Relaxed structures: Im-3m Ta(100) on P-3m1 La2O3(0001)

6 cells of Ta(100) on 5 of La2O3(0001), with [010] along [1-100]; the film is strained by +3.2% and −0.7% in the plane and −1.6% along its normal. The learned potential PET-MAD placed the film on the substrate, for up to three pairs of terminations. DFT then relaxed up to 6 Å on each side of the interface, with the rest of the substrate held and the rest of the film rigid, and the same atoms of each slab alone.

The interface (La30O45Ta42), relaxed in r2SCAN+rVV10:
117
Lattice="0 6.7967 0 -9.8102 -3.3984 0 0 0 43.2" pbc="T T F"
O -5.888 -1.136 7.555
O -7.849 2.262 7.555
O -3.925 2.262 7.555
O -0.001 2.262 7.555
O -1.963 5.66 7.555
La -7.851 -2.271 8.183
La -5.889 1.127 8.183
La -1.965 1.127 8.183
La -3.927 4.525 8.183
La -0.003 4.525 8.183
O -9.808 -3.392 9.718
O -7.846 0.007 9.718
O -3.921 0.007 9.718
O -5.883 3.405 9.718
O -1.959 3.405 9.718
La -5.889 -1.135 11.212
La -7.851 2.263 11.212
La -3.927 2.263 11.212
La -0.003 2.263 11.212
La -1.965 5.662 11.212
O -7.846 -2.265 11.885
O -9.808 1.134 11.885
O -5.884 1.134 11.885
O -1.96 1.134 11.885
O -3.922 4.532 11.885
O -5.886 -1.133 13.651
O -7.848 2.266 13.651
O -3.924 2.266 13.651
O 0 2.266 13.651
O -1.962 5.664 13.651
La -7.848 -2.266 14.31
La -5.886 1.133 14.31
La -1.962 1.133 14.31
La -3.924 4.531 14.31
La 0 4.531 14.31
O -7.848 0 15.8
O -3.924 0 15.8
O 0 0 15.8
O -5.886 3.398 15.8
O -1.962 3.398 15.8
La -5.886 -1.133 17.291
La -7.848 2.266 17.291
La -3.924 2.266 17.291
La 0 2.266 17.291
La -1.962 5.664 17.291
O -7.848 -2.266 17.949
O -5.886 1.133 17.949
O -1.962 1.133 17.949
O -3.924 4.531 17.949
O 0 4.531 17.949
O -9.788 -1.139 19.7
O -3.949 2.26 19.706
O -5.858 -1.129 19.754
O -7.87 2.272 19.753
O -1.962 5.644 19.75
La -7.823 -2.245 20.39
La -5.914 1.147 20.393
La -1.962 1.151 20.388
La -3.897 4.491 20.407
La -0.021 4.493 20.403
O -1.952 3.239 21.823
O -7.891 -0.028 21.881
O -5.853 3.37 21.911
O -3.876 0.077 21.978
O -0.036 0.085 21.974
La -9.745 -1.123 23.34
La -5.718 -1.064 23.395
La -3.996 2.253 23.362
La -7.994 2.362 23.39
La -1.955 5.881 23.489
O -3.767 4.468 24.062
O -0.121 4.488 24.064
O -7.613 -2.266 24.168
O -6.147 1.108 24.156
O -1.948 1.259 24.498
Ta -7.014 -2.341 26.119
Ta -6.705 1.01 26.112
Ta -3.692 4.425 26.108
Ta -0.193 4.406 26.108
Ta -3.347 1.052 26.155
Ta -0.536 1.087 26.155
Ta -5.228 -0.663 27.641
Ta -8.468 2.732 27.631
Ta -5.225 2.747 27.639
Ta -1.94 6.084 27.635
Ta -8.484 -0.65 27.668
Ta -1.948 2.797 27.698
Ta -6.864 -2.36 29.282
Ta -6.831 1.044 29.284
Ta -3.594 1.031 29.321
Ta -0.299 1.031 29.322
Ta -0.28 4.449 29.265
Ta -3.611 4.452 29.262
Ta -8.484 -0.657 30.937
Ta -5.214 -0.657 30.937
Ta -1.944 -0.657 30.937
Ta -8.484 2.741 30.937
Ta -5.214 2.741 30.937
Ta -1.944 2.741 30.937
Ta -6.85 -2.357 32.584
Ta -6.85 1.041 32.584
Ta -3.58 1.041 32.584
Ta -0.309 1.041 32.584
Ta -3.58 4.44 32.584
Ta -0.309 4.44 32.584
Ta -8.488 -0.659 34.239
Ta -5.218 -0.66 34.239
Ta -1.948 -0.659 34.239
Ta -8.488 2.739 34.239
Ta -5.218 2.739 34.239
Ta -1.948 2.739 34.239
Ta -6.854 -2.358 35.648
Ta -6.854 1.041 35.648
Ta -3.584 1.041 35.648
Ta -0.314 1.041 35.648
Ta -3.584 4.439 35.648
Ta -0.314 4.439 35.648

The strained slab of Im-3m Ta(100) alone (Ta42), relaxed in r2SCAN+rVV10:
42
Lattice="0 6.7967 0 -9.8102 -3.3984 0 0 0 23.04" pbc="T T F"
Ta -6.84 1.001 6.804
Ta -3.57 1.002 6.804
Ta -0.3 1.002 6.804
Ta -6.84 4.401 6.804
Ta -3.57 4.4 6.804
Ta -0.3 4.4 6.804
Ta -8.475 -0.697 8.213
Ta -5.205 -0.697 8.213
Ta -8.475 2.701 8.212
Ta -5.205 2.701 8.212
Ta -1.935 2.701 8.213
Ta -1.935 6.099 8.212
Ta -6.839 1.002 9.855
Ta -3.569 1.002 9.855
Ta -0.299 1.002 9.855
Ta -6.839 4.4 9.855
Ta -3.569 4.4 9.855
Ta -0.299 4.401 9.855
Ta -8.474 -0.697 11.518
Ta -5.204 -0.697 11.518
Ta -8.474 2.701 11.518
Ta -5.204 2.701 11.518
Ta -1.934 2.701 11.518
Ta -1.934 6.099 11.518
Ta -6.839 1.001 13.165
Ta -3.569 1.001 13.165
Ta -0.299 1.001 13.165
Ta -6.839 4.399 13.165
Ta -3.569 4.399 13.165
Ta -0.299 4.399 13.165
Ta -8.477 -0.7 14.82
Ta -5.207 -0.7 14.82
Ta -8.477 2.699 14.82
Ta -5.207 2.698 14.82
Ta -1.937 2.699 14.82
Ta -1.937 6.097 14.82
Ta -6.844 1 16.229
Ta -3.574 1.001 16.229
Ta -0.304 1.001 16.229
Ta -6.844 4.399 16.229
Ta -3.574 4.399 16.229
Ta -0.304 4.399 16.229
